Relaxed structures: C2/c Cu6Sn5(100) on Pm-3n Nb3Ge(110)

1 cell of Cu6Sn5(100) on 2 of Nb3Ge(110), with [010] along [1-10]; the film is strained by +4.5% and +0.3% in the plane and −1.8% along its normal. The learned potential PET-MAD placed the film on the substrate, for up to three pairs of terminations. DFT then relaxed up to 6 Å on each side of the interface, with the rest of the substrate held and the rest of the film rigid, and the same atoms of each slab alone.

The interface (36 Cu, 16 Ge, 48 Nb and 30 Sn atoms), relaxed in r2SCAN+rVV10:
130
Lattice="0 7.26 0 -10.2672 0 0 0 0 43.2" pbc="T T F"
Ge -7.698 3.7 7.054
Ge -2.564 3.7 7.054
Ge -5.133 7.204 7.052
Ge 0.001 7.204 7.052
Nb -10.265 4.425 7.664
Nb -5.132 4.425 7.664
Nb -7.7 6.484 7.662
Nb -2.567 6.484 7.662
Nb -8.982 1.819 8.619
Nb -6.414 1.822 8.618
Nb -3.848 1.819 8.619
Nb -1.28 1.822 8.618
Nb -7.699 4.642 9.548
Nb -2.566 4.642 9.548
Nb -5.134 6.257 9.551
Nb -0.001 6.257 9.551
Ge -7.701 0.022 10.451
Ge -2.567 0.022 10.451
Ge -5.135 3.614 10.451
Ge -0.001 3.614 10.451
Nb -5.133 0.92 11.323
Nb 0.001 0.92 11.323
Nb -7.702 2.716 11.323
Nb -2.568 2.716 11.323
Nb -8.984 5.445 12.252
Nb -6.417 5.445 12.252
Nb -3.85 5.445 12.252
Nb -1.283 5.445 12.252
Nb -7.7 0.907 13.159
Nb -2.567 0.907 13.159
Nb -5.134 2.723 13.159
Nb 0 2.723 13.159
Ge -5.134 0 14.067
Ge 0 0 14.067
Ge -7.7 3.63 14.067
Ge -2.567 3.63 14.067
Nb -5.134 4.537 14.974
Nb 0 4.537 14.974
Nb -7.7 6.352 14.974
Nb -2.567 6.352 14.974
Nb -8.996 1.83 15.876
Nb -6.439 1.81 15.893
Nb -3.859 1.803 15.852
Nb -1.297 1.815 15.899
Nb -2.6 4.526 16.789
Nb -7.727 4.553 16.821
Nb -5.194 6.336 16.81
Nb -0.016 6.327 16.816
Ge -5.186 3.612 17.648
Ge -7.731 0.013 17.696
Ge -2.583 0.013 17.65
Ge -0.032 3.6 17.678
Nb -5.141 0.99 18.551
Nb -0.026 0.98 18.619
Nb -2.616 2.628 18.594
Nb -7.747 2.645 18.654
Nb -3.903 5.426 19.321
Nb -9.021 5.44 19.396
Nb -1.337 5.412 19.379
Nb -6.44 5.438 19.562
Nb -2.467 0.654 20.491
Nb -5.328 2.791 20.455
Nb -7.662 0.761 20.552
Nb -0.118 2.825 20.588
Cu -4.941 0.121 20.884
Cu -10.197 0.081 21.017
Sn -2.785 3.407 21.289
Sn -7.802 3.56 21.389
Cu -3.749 5.757 22.242
Sn -1.076 5.44 22.259
Cu -8.741 5.753 22.303
Sn -6.367 6.612 22.69
Cu -3.983 1.055 22.966
Cu -6.604 1.982 23.145
Cu -1.492 1.96 23.08
Sn -9.256 1.01 23.233
Cu -9.704 3.593 23.34
Sn -4.588 3.591 23.626
Cu -10.092 5.818 24.503
Sn -2.241 7.072 24.535
Sn -7.533 4.603 24.636
Cu -4.786 6.067 24.568
Cu -3.078 2.247 25.339
Cu -8.201 2.129 25.387
Sn -5.675 1.07 25.598
Sn -0.63 3.348 25.642
Sn -3.629 4.719 26.402
Sn -8.773 6.963 26.402
Cu -1.111 5.825 26.616
Cu -6.248 5.864 26.613
Sn -2.051 1.045 27.55
Cu -9.59 2.046 27.591
Cu -4.449 2.377 27.592
Sn -7.199 3.388 27.556
Sn -5.121 0.01 28.671
Sn -10.243 4.418 28.673
Cu -5.114 4.646 28.669
Cu -7.679 5.844 28.671
Cu -2.547 5.843 28.67
Cu -10.247 7.041 28.675
Cu -0.645 2.046 29.75
Sn -8.164 1.04 29.79
Cu -5.772 2.381 29.752
Sn -3.043 3.386 29.794
Cu -9.111 5.821 30.731
Cu -3.983 5.866 30.725
Sn -6.588 4.725 30.941
Sn -1.464 6.97 30.941
Sn -4.486 1.054 31.682
Sn -9.619 3.374 31.681
Cu -1.946 2.152 31.896
Cu -7.078 2.279 31.896
Sn -3.016 4.572 32.877
Cu -0.187 5.727 32.904
Cu -5.312 5.956 32.909
Sn -8.158 7.122 32.881
Cu -5.966 1.007 33.844
Cu -0.832 3.419 33.843
Cu -3.413 2.07 33.889
Cu -8.552 2.357 33.885
Sn -0.992 0.755 34.213
Sn -6.129 3.673 34.212
Cu -1.632 5.53 34.957
Cu -6.77 6.162 34.955
Sn -9.11 4.883 35.218
Sn -3.973 6.805 35.222
Cu -4.855 2.014 35.852
Cu -9.991 2.418 35.85
Sn -7.498 1.309 36.152
Sn -2.37 3.143 36.152

The strained slab of C2/c Cu6Sn5(100) alone (36 Cu and 30 Sn atoms), relaxed in r2SCAN+rVV10:
66
Lattice="0 7.26 0 -10.2672 0 0 0 0 28.8" pbc="T T F"
Sn -2.904 1.252 6.934
Sn -7.396 3.754 7.13
Cu -5.432 2.009 7.317
Sn -1.269 4.315 7.697
Sn -6.379 6.782 7.859
Cu -9.013 5.551 8.116
Cu -1.162 6.884 8.155
Cu -3.483 5.974 8.288
Sn -9.266 0.716 9.066
Sn -4.139 3.534 9.066
Cu -6.948 2.071 9.225
Cu -1.562 2.053 9.162
Cu -9.461 3.325 9.158
Cu -4.445 0.881 9.276
Cu -0.013 5.61 10.222
Cu -5.094 5.876 10.212
Sn -7.434 4.567 10.28
Sn -2.383 6.996 10.47
Cu -8.396 2.072 11.246
Cu -3.197 2.2 11.224
Sn -0.681 3.264 11.393
Sn -5.859 0.986 11.46
Sn -3.764 4.611 12.184
Sn -8.908 6.855 12.184
Cu -1.246 5.718 12.398
Cu -6.383 5.757 12.395
Sn -2.186 0.938 13.332
Sn -7.334 3.28 13.338
Cu -9.725 1.938 13.373
Cu -4.584 2.27 13.374
Sn -0.111 4.31 14.455
Cu -5.249 4.538 14.45
Cu -7.814 5.736 14.453
Cu -2.682 5.736 14.452
Cu -0.115 6.933 14.456
Sn -5.256 7.162 14.452
Cu -0.78 1.938 15.532
Cu -5.907 2.273 15.534
Sn -8.299 0.933 15.572
Sn -3.178 3.278 15.575
Cu -9.246 5.713 16.513
Cu -4.119 5.758 16.507
Sn -6.723 4.618 16.723
Sn -1.599 6.862 16.722
Sn -4.621 0.947 17.464
Sn -9.754 3.267 17.463
Cu -2.081 2.044 17.677
Cu -7.213 2.171 17.678
Sn -3.151 4.464 18.659
Cu -0.322 5.619 18.685
Cu -5.447 5.848 18.691
Sn -8.293 7.014 18.663
Cu -6.101 0.9 19.626
Cu -0.968 3.312 19.625
Cu -3.548 1.962 19.671
Cu -8.687 2.249 19.667
Sn -1.127 0.647 19.995
Sn -6.264 3.566 19.994
Cu -1.767 5.422 20.739
Cu -6.905 6.054 20.737
Sn -9.245 4.775 21
Sn -4.108 6.697 21.004
Cu -4.99 1.907 21.634
Cu -10.126 2.311 21.632
Sn -7.633 1.201 21.934
Sn -2.505 3.035 21.934

The interface (36 Cu, 16 Ge, 48 Nb and 30 Sn atoms), relaxed in r2SCAN+rVV10:
130
Lattice="0 7.26 0 -10.2672 0 0 0 0 43.2" pbc="T T F"
Ge -7.698 3.7 6.959
Ge -2.564 3.7 6.959
Ge -5.133 7.204 6.957
Ge 0.001 7.204 6.957
Nb -10.265 4.425 7.569
Nb -5.132 4.425 7.569
Nb -7.7 6.484 7.567
Nb -2.567 6.484 7.567
Nb -8.982 1.819 8.524
Nb -6.414 1.822 8.522
Nb -3.848 1.819 8.524
Nb -1.28 1.822 8.522
Nb -7.699 4.642 9.452
Nb -2.566 4.642 9.452
Nb -5.134 6.257 9.456
Nb -0.001 6.257 9.456
Ge -7.701 0.022 10.355
Ge -2.567 0.022 10.355
Ge -5.135 3.614 10.356
Ge -0.001 3.614 10.356
Nb -5.133 0.92 11.227
Nb 0.001 0.92 11.227
Nb -7.702 2.716 11.227
Nb -2.568 2.716 11.227
Nb -8.984 5.445 12.156
Nb -6.417 5.445 12.156
Nb -3.85 5.445 12.156
Nb -1.283 5.445 12.156
Nb -7.7 0.907 13.064
Nb -2.567 0.907 13.064
Nb -5.134 2.723 13.064
Nb 0 2.723 13.064
Ge -5.134 0 13.971
Ge 0 0 13.971
Ge -7.7 3.63 13.971
Ge -2.567 3.63 13.971
Nb -5.134 4.537 14.879
Nb 0 4.537 14.879
Nb -7.7 6.352 14.879
Nb -2.567 6.352 14.879
Nb -6.414 1.812 15.746
Nb -8.997 1.823 15.783
Nb -3.828 1.817 15.779
Nb -1.278 1.81 15.79
Nb -7.721 4.566 16.665
Nb -2.535 4.55 16.706
Nb -10.26 6.353 16.714
Nb -5.113 6.398 16.683
Ge -5.119 3.673 17.482
Ge -7.71 0.039 17.591
Ge -0.014 3.627 17.598
Ge -2.546 7.243 17.567
Nb -5.096 0.927 18.532
Nb -2.563 2.617 18.544
Nb -7.71 2.729 18.494
Nb -0.034 0.95 18.59
Nb -6.388 5.475 19.301
Nb -3.845 5.449 19.39
Nb -1.291 5.426 19.387
Nb -8.993 5.453 19.38
Nb -5.13 2.837 20.046
Nb -7.71 1.013 20.338
Nb -10.191 2.803 20.327
Nb -2.521 0.642 20.422
Cu -7.609 3.616 21.019
Cu -10.207 0.063 21.143
Cu -5.192 0.05 21.127
Sn -2.648 3.474 21.338
Cu -5.152 4.763 21.855
Sn -7.591 6.038 21.93
Sn -0.211 5.007 22.251
Sn -5.854 2.276 22.605
Sn -9.232 1.681 23.003
Sn -3.7 6.491 23.089
Cu -1.228 0.042 23.347
Cu -6.266 0.031 23.796
Sn -2.062 2.384 24.326
Cu -4.603 3.993 24.374
Cu -9.854 3.821 24.508
Cu -2.072 4.996 24.547
Cu -7.332 2.451 24.661
Sn -7.432 5.092 24.677
Cu -2.697 0.018 25.555
Cu -7.954 0.292 25.63
Sn -4.968 1.484 25.597
Sn -0.04 6.299 25.625
Cu -6.114 3.817 26.554
Cu -0.974 3.772 26.559
Sn -8.719 2.676 26.77
Sn -3.594 4.92 26.769
Sn -1.491 1.284 27.543
Sn -6.614 6.3 27.544
Cu -4.097 0.146 27.757
Cu -9.233 0.185 27.754
Sn -5.036 2.626 28.691
Cu -2.308 3.626 28.732
Cu -7.435 3.958 28.733
Sn -10.184 4.969 28.697
Cu -5.533 0.164 29.811
Cu -0.397 0.165 29.812
Cu -2.965 1.362 29.816
Sn -8.107 1.591 29.812
Sn -2.961 5.999 29.814
Cu -8.1 6.227 29.809
Sn -0.882 2.621 30.931
Cu -3.63 3.627 30.891
Cu -8.757 3.962 30.893
Sn -6.028 4.967 30.934
Cu -6.922 0.12 31.856
Cu -1.787 0.209 31.859
Sn -4.462 1.319 32.109
Sn -9.596 6.269 32.108
Sn -7.469 2.58 32.775
Sn -2.334 5.007 32.771
Cu -10.099 3.79 33.061
Cu -4.969 3.797 33.058
Cu -3.151 0.058 33.955
Cu -8.286 0.267 33.956
Sn -0.925 1.468 34.125
Sn -6.058 6.121 34.122
Cu -8.901 2.505 35.017
Cu -6.55 3.601 35.039
Cu -1.416 3.987 35.038
Cu -3.765 5.084 35.01
Sn -3.921 2.491 35.203
Sn -9.053 5.099 35.204
Cu -4.591 0.089 35.91
Cu -9.725 0.244 35.916
Sn -6.998 1.156 36.279
Sn -1.864 6.436 36.278

The strained slab of C2/c Cu6Sn5(100) alone (36 Cu and 30 Sn atoms), relaxed in r2SCAN+rVV10:
66
Lattice="0 7.26 0 -10.2672 0 0 0 0 28" pbc="T T F"
Sn -2.538 1.189 6.589
Sn -7.651 6.356 6.586
Cu -5.149 0.418 6.694
Cu -10.255 7.112 6.705
Sn -5.794 2.872 7.257
Sn -0.668 4.669 7.261
Cu -3.169 3.654 7.688
Cu -8.302 3.899 7.685
Sn -9.15 1.36 8.453
Sn -4.017 6.195 8.451
Cu -6.486 0.348 8.719
Cu -1.357 7.207 8.709
Cu -9.839 3.744 9.616
Cu -4.709 3.816 9.614
Sn -2.07 2.297 9.662
Cu -7.137 2.607 9.684
Cu -2.006 4.949 9.69
Sn -7.211 5.261 9.659
Cu -7.884 0.361 10.77
Sn -5.072 1.348 10.751
Sn -10.21 6.214 10.751
Cu -2.751 7.197 10.765
Cu -6.078 3.802 11.682
Cu -0.938 3.757 11.688
Sn -8.683 2.662 11.898
Sn -3.558 4.906 11.898
Sn -1.454 1.269 12.671
Sn -6.578 6.285 12.672
Cu -4.06 0.132 12.885
Cu -9.197 0.171 12.883
Sn -5 2.612 13.819
Sn -10.148 4.954 13.826
Cu -2.272 3.612 13.861
Cu -7.398 3.944 13.861
Cu -5.496 0.15 14.94
Cu -0.361 0.15 14.941
Cu -2.929 1.347 14.944
Sn -8.07 1.576 14.94
Sn -2.925 5.984 14.943
Cu -8.063 6.212 14.938
Cu -3.594 3.612 16.019
Cu -8.721 3.947 16.022
Sn -0.845 2.607 16.06
Sn -5.992 4.952 16.063
Cu -6.886 0.106 16.985
Cu -1.751 0.194 16.988
Sn -4.426 1.304 17.237
Sn -9.56 6.255 17.236
Sn -7.433 2.565 17.903
Sn -2.298 4.993 17.9
Cu -10.062 3.775 18.189
Cu -4.933 3.783 18.187
Cu -3.115 0.043 19.084
Cu -8.25 0.253 19.084
Sn -0.889 1.454 19.253
Sn -6.021 6.107 19.251
Cu -8.865 2.49 20.145
Cu -3.728 5.069 20.138
Cu -6.514 3.587 20.168
Cu -1.38 3.972 20.167
Sn -3.885 2.477 20.331
Sn -9.017 5.084 20.332
Cu -4.554 0.075 21.039
Cu -9.689 0.229 21.044
Sn -6.962 1.141 21.408
Sn -1.828 6.421 21.407

The interface (36 Cu, 16 Ge, 48 Nb and 30 Sn atoms), relaxed in r2SCAN+rVV10:
130
Lattice="0 7.26 0 -10.2672 0 0 0 0 43.2" pbc="T T F"
Ge -7.698 3.7 6.918
Ge -2.564 3.7 6.918
Ge -5.133 7.204 6.916
Ge 0.001 7.204 6.916
Nb -10.265 4.425 7.528
Nb -5.132 4.425 7.528
Nb -7.7 6.484 7.526
Nb -2.567 6.484 7.526
Nb -8.982 1.819 8.483
Nb -6.414 1.822 8.482
Nb -3.848 1.819 8.483
Nb -1.28 1.822 8.482
Nb -7.699 4.642 9.412
Nb -2.566 4.642 9.412
Nb -5.134 6.257 9.415
Nb -0.001 6.257 9.415
Ge -7.701 0.022 10.315
Ge -2.567 0.022 10.315
Ge -5.135 3.614 10.315
Ge -0.001 3.614 10.315
Nb -5.133 0.92 11.187
Nb 0.001 0.92 11.187
Nb -7.702 2.716 11.187
Nb -2.568 2.716 11.187
Nb -8.984 5.445 12.116
Nb -6.417 5.445 12.116
Nb -3.85 5.445 12.116
Nb -1.283 5.445 12.116
Nb -7.7 0.907 13.023
Nb -2.567 0.907 13.023
Nb -5.134 2.723 13.023
Nb 0 2.723 13.023
Ge -5.134 0 13.931
Ge 0 0 13.931
Ge -7.7 3.63 13.931
Ge -2.567 3.63 13.931
Nb -5.134 4.537 14.838
Nb 0 4.537 14.838
Nb -7.7 6.352 14.838
Nb -2.567 6.352 14.838
Nb -8.984 1.824 15.713
Nb -6.415 1.822 15.738
Nb -3.848 1.807 15.737
Nb -1.283 1.816 15.732
Nb -7.699 4.54 16.643
Nb -2.577 4.538 16.642
Nb -0.005 6.359 16.635
Nb -5.137 6.365 16.663
Ge -7.691 0.007 17.51
Ge -5.125 3.632 17.507
Ge -0.006 3.602 17.538
Ge -2.568 7.258 17.523
Nb -0.006 0.912 18.53
Nb -5.095 0.966 18.506
Nb -7.654 2.705 18.492
Nb -2.576 2.67 18.475
Nb -8.976 5.441 19.287
Nb -3.866 5.432 19.288
Nb -1.308 5.415 19.271
Nb -6.439 5.455 19.321
Nb -7.763 0.865 20.178
Nb -10.211 2.719 20.245
Nb -5.276 2.853 20.226
Nb -2.367 0.802 20.254
Cu -7.682 3.66 21.108
Sn -2.731 3.529 21.252
Sn -5.178 7.231 21.318
Cu -2.73 6.036 21.836
Cu -7.812 6.09 21.82
Sn -0.078 5.113 21.883
Cu -6.339 2.12 22.612
Sn -8.925 1.293 22.719
Cu -3.628 1.512 22.737
Cu -1.052 2.315 22.732
Sn -6.477 4.662 23.538
Sn -1.596 0.011 23.846
Cu -4.308 6.326 23.756
Cu -9.224 6.029 23.932
Cu -7.62 2.49 24.759
Cu -2.468 2.515 24.767
Sn -10.146 3.624 24.818
Sn -5.075 1.41 24.93
Sn -2.992 4.971 25.636
Sn -8.009 0.04 25.747
Cu -5.577 6.086 25.883
Cu -0.456 6.105 25.951
Sn -1.393 1.325 26.843
Sn -6.541 3.668 26.85
Cu -8.932 2.325 26.885
Cu -3.792 2.657 26.885
Cu -9.589 0.061 27.968
Sn -4.464 0.289 27.964
Sn -9.586 4.698 27.967
Cu -4.457 4.926 27.962
Cu -7.021 6.124 27.964
Cu -1.89 6.123 27.964
Cu -10.255 2.326 29.043
Cu -5.114 2.661 29.046
Sn -7.506 1.32 29.083
Sn -2.385 3.666 29.087
Cu -8.453 6.1 30.024
Cu -3.326 6.146 30.019
Sn -5.931 5.005 30.235
Sn -0.806 7.25 30.234
Sn -3.826 1.369 31.008
Sn -8.97 3.613 31.008
Cu -6.445 2.514 31.219
Cu -1.308 2.475 31.222
Cu -9.793 5.908 32.141
Cu -4.653 6.337 32.146
Sn -7.457 0.074 32.193
Sn -2.326 4.914 32.188
Cu -5.349 1.355 33.225
Cu -0.222 3.63 33.229
Sn -0.183 0.989 33.303
Cu -2.716 2.424 33.289
Cu -7.85 2.562 33.286
Sn -5.322 3.997 33.304
Cu -0.891 5.87 34.229
Cu -6.02 6.377 34.233
Sn -3.388 0.067 34.524
Sn -8.524 4.918 34.518
Cu -9.325 2.359 35.267
Cu -4.195 2.625 35.265
Sn -6.695 1.671 35.617
Sn -1.56 3.31 35.623
Cu -2.296 5.74 36.21
Cu -7.438 6.506 36.205
Sn -4.944 5.049 36.312
Sn -10.078 7.202 36.314

The strained slab of C2/c Cu6Sn5(100) alone (36 Cu and 30 Sn atoms), relaxed in r2SCAN+rVV10:
66
Lattice="0 7.26 0 -10.2672 0 0 0 0 28" pbc="T T F"
Sn -0.412 5.184 6.617
Sn -5.548 7.082 6.62
Cu -7.979 6.063 6.978
Cu -2.844 6.201 6.978
Sn -8.684 1.203 7.632
Sn -3.549 3.801 7.632
Cu -3.689 1.209 7.87
Cu -6.014 2.318 7.856
Cu -0.88 2.687 7.855
Cu -8.822 3.796 7.87
Sn -1.418 0.173 8.804
Sn -6.552 4.831 8.804
Cu -9.42 6.049 8.936
Cu -4.286 6.216 8.935
Cu -7.617 2.49 9.807
Cu -2.484 2.515 9.805
Sn -5.081 1.293 10.126
Sn -10.215 3.713 10.125
Sn -8.085 0.029 10.772
Sn -2.95 4.976 10.771
Cu -5.627 6.081 11.038
Cu -0.491 6.182 11.041
Sn -1.393 1.334 11.938
Sn -6.541 3.677 11.944
Cu -8.932 2.335 11.979
Cu -3.791 2.667 11.98
Cu -9.589 0.07 13.063
Sn -4.463 0.299 13.059
Sn -9.585 4.707 13.061
Cu -4.456 4.935 13.056
Cu -7.021 6.133 13.059
Cu -1.889 6.132 13.058
Cu -10.254 2.335 14.138
Cu -5.114 2.67 14.14
Sn -7.505 1.329 14.178
Sn -2.385 3.675 14.181
Cu -8.453 6.11 15.119
Cu -3.325 6.155 15.113
Sn -5.93 5.014 15.329
Sn -0.806 7.259 15.329
Sn -3.826 1.378 16.103
Sn -8.969 3.622 16.102
Cu -6.444 2.524 16.313
Cu -1.308 2.485 16.316
Cu -9.793 5.917 17.235
Cu -4.653 6.346 17.24
Sn -7.456 0.083 17.288
Sn -2.325 4.923 17.282
Cu -5.349 1.364 18.319
Cu -0.221 3.639 18.323
Sn -0.183 0.998 18.397
Cu -2.716 2.433 18.383
Cu -7.849 2.571 18.381
Sn -5.322 4.006 18.398
Cu -0.891 5.879 19.323
Cu -6.019 6.386 19.328
Sn -3.387 0.076 19.618
Sn -8.523 4.927 19.613
Cu -9.324 2.369 20.362
Cu -4.194 2.634 20.36
Sn -6.695 1.681 20.712
Sn -1.56 3.319 20.717
Cu -2.296 5.749 21.305
Cu -7.437 6.515 21.3
Sn -4.943 5.058 21.407
Sn -10.077 7.211 21.409
